Relaxed point defects in Lu3Ga5O12 (Ia-3d)

Each is one defect in a periodic cell, named by the atoms that it adds and removes. Nearby atoms may have rearranged, and its site needn't be the most stable one. Unless it was free, the lattice is the bulk crystal's, which may come from another functional.

Nb in place of one Lu atom (Ga20Lu11NbO48, atomic moments summing to 1.8 μB), relaxed in r2SCAN:
80
Lattice="6.0858 6.0858 -6.0858 6.0858 6.0858 6.0858 6.0858 -6.0858 -6.0858" pbc="T T T"
Ga 12.165 0.004 -12.162
O 11.865 0.731 -10.316
Ga 10.661 -0.001 -9.132
Ga 9.14 3.04 -9.125
O 13.417 2.316 -8.795
O 9.458 1.208 -8.428
Ga 12.186 3.017 -7.61
O 8.436 3.369 -7.293
O 7.912 -0.322 -6.787
O 6.787 -4.257 -6.415
O 11.466 1.822 -6.413
O 12.867 4.246 -6.415
Ga 9.123 -1.524 -6.096
Lu 9.126 1.522 -6.085
Ga 9.116 4.565 -6.064
Lu 15.212 4.562 -6.092
Ga 12.163 6.078 -6.087
O 6.782 1.837 -5.762
O 10.34 -0.329 -5.399
O 7.885 5.748 -5.361
O 13.997 6.406 -5.39
O 8.43 -2.717 -4.875
O 14.521 2.715 -4.884
O 9.836 3.367 -4.868
Lu 6.1 -3.045 -4.565
Lu 12.176 3.039 -4.57
Ga 6.1 3.067 -4.567
O 6.406 -0.689 -4.261
O 12.497 0.692 -4.261
O 11.846 5.382 -4.254
O 9.44 7.27 -3.777
O 8.807 1.215 -3.74
O 15.543 4.877 -3.749
O 4.894 2.353 -3.37
O 7.331 3.768 -3.382
O 13.391 8.43 -3.367
Ga 3.054 3.044 -3.052
Ga 9.138 9.116 -3.05
Lu 4.565 -0.001 -3.046
Ga 7.608 -0.001 -3.046
Lu 10.651 -0.001 -3.046
Ga 9.138 3.055 -3.041
Nb 7.609 6.086 -3.046
Ga 10.642 6.085 -3.046
Lu 13.695 6.085 -3.045
O 4.894 -2.355 -2.721
O 10.963 2.352 -2.719
O 13.391 3.739 -2.726
O 8.807 -1.215 -2.352
O 2.725 1.215 -2.357
O 9.44 4.899 -2.314
O 5.779 5.353 -1.862
O 6.406 0.688 -1.83
O 11.846 6.788 -1.838
Lu 6.101 3.045 -1.527
Ga 12.18 3.048 -1.524
Lu 12.177 9.131 -1.522
O 8.43 2.715 -1.215
O 3.743 3.365 -1.216
O 9.836 8.803 -1.223
O 4.238 -0.325 -0.692
O 10.341 0.327 -0.693
O 7.885 6.422 -0.731
O 11.475 4.255 -0.327
Lu 3.031 1.518 0.001
Ga 9.123 1.521 0.004
Lu 9.119 4.567 -0.005
Ga 6.079 6.08 -0.015
Ga 12.163 6.091 -0.005
Ga 9.117 7.606 -0.028
O 5.389 1.829 0.32
O 6.788 4.255 0.323
O 11.466 10.348 0.322
O 10.324 6.41 0.686
O 9.829 2.718 1.21
Ga 6.094 3.036 1.517
O 8.811 4.869 2.351
O 4.877 3.732 2.712
Ga 7.61 6.085 3.039
O 6.411 5.392 4.255

Nb in place of one Lu atom (Ga20Lu11NbO48, charge +1, atomic moments summing to 0.9 μB), loosely relaxed in r2SCAN:
80
Lattice="6.0858 6.0858 -6.0858 6.0858 6.0858 6.0858 6.0858 -6.0858 -6.0858" pbc="T T T"
O 11.935 0.614 -10.298
Ga 10.64 -0.001 -9.132
Ga 9.135 3.042 -9.128
Ga 15.209 3.046 -9.118
O 13.369 2.25 -8.792
O 9.458 1.211 -8.431
Ga 12.166 3.019 -7.602
O 8.437 3.375 -7.294
O 7.911 -0.33 -6.779
O 6.782 -4.269 -6.395
O 11.472 1.821 -6.399
O 12.866 4.247 -6.421
Ga 9.123 -1.524 -6.076
Ga 12.179 0.012 -6.085
Lu 9.123 1.518 -6.086
Ga 9.136 4.556 -6.066
Lu 15.209 4.567 -6.091
Ga 6.094 6.072 -6.092
O 6.781 1.836 -5.755
O 10.347 -0.327 -5.398
O 13.996 6.414 -5.398
O 7.934 5.745 -5.295
O 8.436 -2.738 -4.863
O 14.523 2.709 -4.883
O 9.83 3.353 -4.868
Lu 6.09 -3.029 -4.568
Lu 12.18 3.039 -4.565
Ga 6.081 3.066 -4.575
O 6.406 -0.709 -4.263
O 12.514 0.692 -4.263
O 11.845 5.385 -4.258
O 8.79 1.217 -3.739
O 15.544 4.873 -3.747
O 9.368 7.252 -3.66
O 4.89 2.353 -3.368
O 7.283 3.837 -3.385
O 13.392 8.437 -3.375
Ga 9.124 3.039 -3.058
Lu 4.565 -0.002 -3.046
Ga 7.596 -0.001 -3.046
Lu 10.652 -0.001 -3.045
Ga 3.05 3.041 -3.05
Nb 7.609 6.085 -3.045
Ga 10.663 6.085 -3.046
Lu 13.695 6.085 -3.046
O 4.889 -2.355 -2.724
O 10.957 2.352 -2.72
O 13.393 3.733 -2.717
O 8.79 -1.218 -2.353
O 9.369 4.918 -2.43
O 2.726 1.217 -2.338
O 5.849 5.47 -1.879
O 6.406 0.707 -1.828
O 11.846 6.785 -1.834
Lu 6.091 3.028 -1.523
Ga 12.18 3.03 -1.522
Lu 12.18 9.13 -1.527
O 8.435 2.736 -1.229
O 3.763 3.39 -1.217
O 9.83 8.817 -1.224
O 7.934 6.425 -0.797
O 4.242 -0.322 -0.692
O 10.348 0.326 -0.693
O 11.454 4.255 -0.351
Ga 6.082 -0.005 -0.004
Lu 3.04 1.521 -0.018
Ga 9.123 1.522 -0.016
Lu 9.127 4.562 0.011
Ga 12.168 6.089 -0.002
Ga 9.137 7.614 -0.026
O 5.367 1.829 0.345
O 6.782 4.268 0.303
O 11.473 10.349 0.308
O 10.328 6.407 0.687
O 9.849 2.694 1.211
Ga 6.094 3.055 1.516
O 8.811 4.867 2.332
O 4.87 3.732 2.713
Ga 7.622 6.084 3.039
O 6.428 5.393 4.257

Nb in place of one Lu atom (Ga40Lu23NbO96, charge +2), relaxed in r2SCAN:
160
Lattice="0 0 -12.1715 0 12.1715 0 12.1715 0 0" pbc="T T T"
Ga 9.119 1.515 -12.164
Ga 3.041 4.561 -12.15
Ga 3.053 10.645 -12.139
O 11.478 10.351 -11.867
O 5.344 1.812 -11.805
O 6.784 4.245 -11.844
O 0.703 7.933 -11.826
O 7.904 0.317 -11.467
O 4.253 5.759 -11.454
O 10.35 6.409 -11.472
O 1.863 11.842 -11.315
O 8.447 8.807 -10.962
O 9.87 2.676 -10.941
O 2.352 3.34 -10.932
O 3.736 9.433 -10.95
Lu 0.005 3.088 -10.665
Lu 6.104 9.105 -10.659
Ga 12.161 9.162 -10.655
Ga 6.095 3.034 -10.644
O 11.997 0.561 -10.28
O 0.33 5.375 -10.343
O 6.413 6.783 -10.336
O 5.739 11.467 -10.338
O 8.818 4.865 -9.824
O 2.699 7.31 -9.82
O 9.475 10.964 -9.834
O 3.217 1.15 -9.687
O 1.179 9.989 -9.457
O 7.31 2.338 -9.446
O 4.867 3.713 -9.449
O 10.988 8.441 -9.446
Ga 4.57 -0.001 -9.129
Lu 7.607 0 -9.129
Ga 10.644 0.002 -9.131
Ga 9.137 3.042 -9.125
Ga 3.04 3.062 -9.111
Ga 1.516 6.086 -9.129
Lu 4.573 6.085 -9.129
Ga 7.618 6.086 -9.129
Lu 10.65 6.085 -9.129
Ga 3.042 9.109 -9.145
Ga 9.138 9.13 -9.133
Nb 1.522 12.17 -9.127
O 1.18 2.187 -8.799
O 10.988 3.731 -8.812
O 4.868 8.458 -8.809
O 7.31 9.834 -8.812
O 3.22 11.019 -8.569
O 9.474 1.209 -8.425
O 2.699 4.862 -8.437
O 8.818 7.307 -8.434
O 11.995 11.614 -7.978
O 5.739 0.704 -7.921
O 6.413 5.388 -7.923
O 0.33 6.796 -7.914
Ga 12.161 3.011 -7.602
Lu 6.103 3.066 -7.599
Lu 0.004 9.082 -7.592
Ga 6.096 9.137 -7.614
O 3.736 2.738 -7.308
O 8.447 3.364 -7.296
O 2.351 8.831 -7.326
O 9.869 9.495 -7.316
O 1.864 0.328 -6.946
O 10.35 5.762 -6.786
O 4.253 6.413 -6.804
O 7.904 11.854 -6.791
O 5.345 10.358 -6.452
O 11.478 1.821 -6.391
O 0.702 4.24 -6.431
O 6.785 7.926 -6.415
Ga 0 0.017 -6.067
Ga 6.077 0.004 -6.087
Ga 3.053 1.526 -6.119
Lu 9.11 1.53 -6.063
Lu 3.045 4.571 -6.072
Ga 9.135 4.568 -6.079
Ga 0.001 6.078 -6.084
Ga 6.086 6.09 -6.087
Ga 3.041 7.61 -6.107
Lu 9.132 7.61 -6.085
Ga 9.119 10.656 -6.095
Lu 3.039 10.635 -6.04
O 6.767 1.833 -5.765
O 5.383 4.262 -5.76
O 11.485 7.927 -5.762
O 0.691 10.369 -5.789
O 4.226 0.317 -5.398
O 7.919 5.77 -5.393
O 1.83 6.414 -5.402
O 10.346 11.852 -5.416
O 2.34 2.697 -4.89
O 9.831 3.369 -4.867
O 3.729 8.804 -4.884
O 8.43 9.457 -4.884
Ga 6.079 3.05 -4.561
Lu 12.169 3.057 -4.558
Lu 6.082 9.127 -4.567
Ga 0.002 9.15 -4.567
O 0.343 0.691 -4.267
O 11.854 5.386 -4.256
O 5.755 6.788 -4.259
O 6.396 11.476 -4.264
O 2.713 10.957 -3.754
O 8.801 1.207 -3.741
O 3.359 4.872 -3.743
O 9.459 7.301 -3.746
O 4.864 2.343 -3.367
O 7.295 3.736 -3.358
O 1.213 8.445 -3.372
O 10.962 9.847 -3.37
Ga 3.041 3.044 -3.052
Ga 1.527 0 -3.044
Lu 4.564 -0.001 -3.043
Ga 7.596 0 -3.043
Lu 10.641 0 -3.043
Ga 9.128 3.042 -3.039
Lu 1.521 6.085 -3.043
Ga 4.562 6.085 -3.043
Lu 7.607 6.085 -3.043
Ga 10.652 6.086 -3.043
Ga 3.042 9.126 -3.035
Ga 9.129 9.13 -3.047
O 10.962 2.325 -2.716
O 1.213 3.726 -2.715
O 7.295 8.436 -2.728
O 4.864 9.828 -2.72
O 2.713 1.214 -2.333
O 9.459 4.87 -2.34
O 3.359 7.299 -2.344
O 8.801 10.965 -2.346
O 6.396 0.695 -1.822
O 5.756 5.383 -1.827
O 11.855 6.786 -1.829
O 0.344 11.48 -1.82
Ga 0.001 3.022 -1.519
Lu 6.081 3.044 -1.519
Ga 6.079 9.121 -1.526
Lu 12.169 9.114 -1.529
O 8.43 2.715 -1.202
O 3.729 3.367 -1.203
O 9.831 8.803 -1.219
O 2.34 9.474 -1.197
O 10.347 0.32 -0.67
O 1.83 5.758 -0.684
O 7.919 6.401 -0.693
O 4.226 11.854 -0.689
O 0.691 1.803 -0.299
O 11.485 4.245 -0.324
O 5.383 7.909 -0.326
O 6.767 10.338 -0.322
Lu 3.037 1.536 -0.047
Lu 9.133 4.562 -0.001
Ga 0.001 6.094 -0.002
Ga 6.086 6.081 0.001
Lu 3.045 7.6 -0.015
Ga 9.135 7.603 -0.007
Lu 9.111 10.642 -0.024
Ga 0.002 12.155 -0.02
Ga 6.076 12.167 0

Nb in place of one Lu atom (Ga20Lu11NbO48, charge +2), relaxed in HSE06:
80
Lattice="6.0858 6.0858 -6.0858 6.0858 6.0858 6.0858 6.0858 -6.0858 -6.0858" pbc="T T T"
O 12.007 0.546 -10.277
Ga 10.65 0 -9.133
Ga 9.14 3.04 -9.118
O 13.348 2.185 -8.805
O 9.476 1.206 -8.438
Ga 12.159 3.001 -7.607
O 8.45 3.387 -7.282
O 7.905 -0.326 -6.769
O 6.771 -4.273 -6.394
O 11.486 1.815 -6.395
O 12.852 4.235 -6.433
Ga 9.12 -1.518 -6.074
Ga 12.176 0.014 -6.069
Lu 9.119 1.521 -6.083
Lu 15.205 4.564 -6.093
Ga 12.163 6.071 -6.087
Ga 9.144 4.561 -6.047
O 6.767 1.85 -5.743
O 10.346 -0.326 -5.407
O 13.991 6.411 -5.408
O 7.955 5.759 -5.23
O 8.448 -2.739 -4.859
O 14.537 2.696 -4.895
O 9.817 3.348 -4.862
Lu 6.091 -3.001 -4.583
Lu 12.184 3.037 -4.567
Ga 6.074 3.085 -4.57
O 6.404 -0.703 -4.267
O 12.527 0.68 -4.266
O 11.826 5.392 -4.253
O 8.776 1.218 -3.727
O 15.563 4.878 -3.74
O 9.295 7.229 -3.589
O 4.904 2.363 -3.362
O 7.261 3.906 -3.37
O 13.398 8.447 -3.372
Ga 9.127 3.022 -3.061
Ga 9.124 -3.024 -3.03
Lu 4.567 -0.002 -3.046
Ga 7.589 0 -3.046
Lu 10.652 -0.001 -3.046
Nb 7.608 6.083 -3.045
Ga 10.654 6.085 -3.046
Lu 13.694 6.085 -3.046
O 4.902 -2.364 -2.73
O 10.958 2.361 -2.721
O 13.399 3.723 -2.72
O 9.298 4.938 -2.501
O 8.777 -1.218 -2.364
O 2.728 1.22 -2.345
O 5.92 5.542 -1.9
O 6.404 0.701 -1.824
O 11.826 6.778 -1.838
Lu 6.09 2.996 -1.508
Ga 12.183 3.027 -1.529
Lu 12.184 9.133 -1.525
O 8.447 2.737 -1.233
O 3.766 3.404 -1.216
O 9.817 8.822 -1.23
O 7.957 6.409 -0.867
O 4.229 -0.317 -0.683
O 10.347 0.324 -0.684
O 11.452 4.254 -0.364
Lu 3.04 1.537 -0.048
Ga 9.121 1.516 -0.018
Lu 9.127 4.545 0.042
Ga 12.163 6.098 -0.004
Ga 9.144 7.609 -0.046
O 6.77 4.272 0.301
O 11.486 10.355 0.303
O 5.365 1.83 0.359
O 10.314 6.4 0.677
O 9.852 2.68 1.21
Ga 6.096 3.057 1.524
O 8.814 4.864 2.338
O 4.87 3.723 2.715
Ga 7.628 6.085 3.04
Ga 9.14 9.13 3.026
O 6.441 5.404 4.258
Ga 6.093 6.07 6.063

Nb in place of one Lu atom (Ga20Lu11NbO48, charge +1, atomic moments summing to 0.9 μB), relaxed in HSE06:
80
Lattice="6.0858 6.0858 -6.0858 6.0858 6.0858 6.0858 6.0858 -6.0858 -6.0858" pbc="T T T"
O 11.946 0.601 -10.29
Ga 10.645 -0.001 -9.131
Ga 15.208 3.044 -9.118
O 13.366 2.243 -8.792
O 9.462 1.209 -8.44
Ga 12.168 3.014 -7.604
O 8.445 3.378 -7.291
O 7.912 -0.329 -6.771
O 6.775 -4.268 -6.398
O 11.48 1.822 -6.401
O 12.858 4.244 -6.424
Ga 9.123 -1.523 -6.077
Ga 12.18 0.013 -6.087
Lu 9.123 1.52 -6.086
Ga 9.134 4.558 -6.061
Lu 15.21 4.564 -6.092
Ga 6.095 6.071 -6.091
O 6.772 1.84 -5.753
O 10.346 -0.328 -5.408
O 13.997 6.413 -5.407
O 7.936 5.745 -5.288
O 8.443 -2.734 -4.863
O 14.532 2.706 -4.886
O 9.823 3.355 -4.869
Lu 6.092 -3.034 -4.568
Lu 12.18 3.039 -4.567
Ga 6.083 3.07 -4.573
O 6.407 -0.701 -4.261
O 12.516 0.683 -4.263
O 11.842 5.394 -4.256
O 8.788 1.216 -3.73
O 15.547 4.875 -3.738
O 9.357 7.243 -3.647
O 4.894 2.362 -3.368
O 7.281 3.843 -3.386
O 13.391 8.445 -3.374
Ga 3.051 3.041 -3.05
Ga 9.123 3.04 -3.059
Ga 3.051 -3.043 -3.041
Lu 4.566 -0.001 -3.046
Ga 7.596 -0.001 -3.046
Lu 10.652 -0.001 -3.046
Nb 7.609 6.085 -3.045
Ga 10.658 6.085 -3.046
Lu 13.695 6.085 -3.046
O 4.894 -2.364 -2.723
O 10.957 2.361 -2.719
O 13.392 3.724 -2.718
O 8.788 -1.217 -2.362
O 9.358 4.926 -2.443
O 2.725 1.214 -2.345
O 5.859 5.483 -1.887
O 6.407 0.7 -1.831
O 11.842 6.776 -1.836
Lu 6.093 3.033 -1.523
Ga 12.18 3.03 -1.524
Lu 12.18 9.131 -1.525
O 8.443 2.732 -1.228
O 3.754 3.39 -1.213
O 9.823 8.816 -1.223
O 7.937 6.425 -0.804
O 4.238 -0.324 -0.683
O 10.347 0.327 -0.684
O 11.463 4.252 -0.351
Ga 6.081 -0.005 -0.004
Lu 3.038 1.521 -0.012
Ga 9.123 1.521 -0.015
Lu 9.125 4.562 0.006
Ga 12.167 6.09 -0.002
Ga 9.135 7.612 -0.031
O 5.377 1.833 0.345
O 6.775 4.267 0.307
O 11.481 10.348 0.31
O 10.323 6.408 0.677
O 9.84 2.694 1.207
Ga 6.094 3.054 1.518
O 8.81 4.869 2.339
O 4.871 3.723 2.712
Ga 7.621 6.085 3.04
O 6.43 5.402 4.257

Nb in place of one Lu atom (Ga20Lu11NbO48, atomic moments summing to 1.8 μB), relaxed in HSE06:
80
Lattice="6.0858 6.0858 -6.0858 6.0858 6.0858 6.0858 6.0858 -6.0858 -6.0858" pbc="T T T"
Ga 12.17 0.004 -12.162
O 11.88 0.718 -10.308
Ga 10.668 -0.001 -9.131
Ga 9.14 3.04 -9.127
O 13.416 2.31 -8.796
O 9.463 1.205 -8.438
Ga 12.19 3.017 -7.614
O 8.444 3.37 -7.291
O 7.914 -0.322 -6.779
O 6.781 -4.254 -6.417
O 11.478 1.824 -6.417
O 12.859 4.244 -6.417
Ga 9.126 -1.521 -6.094
Lu 9.128 1.521 -6.086
Ga 9.114 4.566 -6.063
Lu 15.213 4.564 -6.091
Ga 12.163 6.08 -6.087
O 6.773 1.84 -5.762
O 10.343 -0.329 -5.408
O 7.888 5.749 -5.357
O 14 6.408 -5.4
O 8.437 -2.714 -4.878
O 14.531 2.714 -4.886
O 9.826 3.37 -4.87
Lu 6.102 -3.049 -4.566
Lu 12.176 3.039 -4.567
Ga 6.104 3.067 -4.563
O 6.408 -0.683 -4.259
O 12.498 0.686 -4.26
O 11.84 5.392 -4.252
O 9.423 7.262 -3.765
O 8.805 1.212 -3.734
O 15.55 4.879 -3.739
O 4.897 2.363 -3.37
O 7.329 3.773 -3.381
O 13.389 8.438 -3.368
Ga 3.054 3.044 -3.051
Ga 9.133 9.115 -3.05
Lu 4.566 0 -3.045
Ga 7.608 -0.001 -3.046
Lu 10.651 0 -3.046
Ga 9.133 3.055 -3.042
Nb 7.608 6.084 -3.046
Ga 10.635 6.085 -3.046
Lu 13.695 6.084 -3.047
O 4.897 -2.364 -2.722
O 10.96 2.362 -2.717
O 13.389 3.732 -2.723
O 8.805 -1.214 -2.358
O 2.723 1.213 -2.363
O 9.424 4.908 -2.326
O 5.794 5.366 -1.869
O 6.408 0.681 -1.832
O 11.84 6.778 -1.84
Lu 6.101 3.047 -1.525
Ga 12.178 3.047 -1.524
Lu 12.176 9.131 -1.525
O 8.436 2.713 -1.215
O 3.735 3.368 -1.213
O 9.826 8.799 -1.222
O 4.235 -0.326 -0.682
O 10.344 0.328 -0.683
O 7.888 6.42 -0.736
O 11.482 4.252 -0.327
Lu 3.031 1.52 0.002
Ga 9.126 1.522 0.002
Lu 9.115 4.563 -0.009
Ga 6.084 6.081 -0.016
Ga 12.163 6.09 -0.005
Ga 9.113 7.603 -0.028
O 5.396 1.832 0.323
O 6.78 4.253 0.326
O 11.478 10.346 0.325
O 10.32 6.408 0.676
O 9.822 2.717 1.208
Ga 6.092 3.037 1.519
O 8.809 4.871 2.357
O 4.874 3.723 2.712
Ga 7.609 6.085 3.04
O 6.412 5.398 4.254
